Relaxed crystal structures

Fe3Co4Ga (P-4m2), relaxed in r2SCAN:
{"group": "P-4m2", "cell": {"a": 4.013, "c": 5.73}, "sites": [["Fe", "1a", 0, 0, 0], ["Co", "1b", 0.5, 0.5, 0], ["Ga", "1c", 0.5, 0.5, 0.5], ["Co", "1d", 0, 0, 0.5], ["Co", "2g", 0, 0.5, 0.244], ["Fe", "2g", 0, 0.5, 0.759]]}
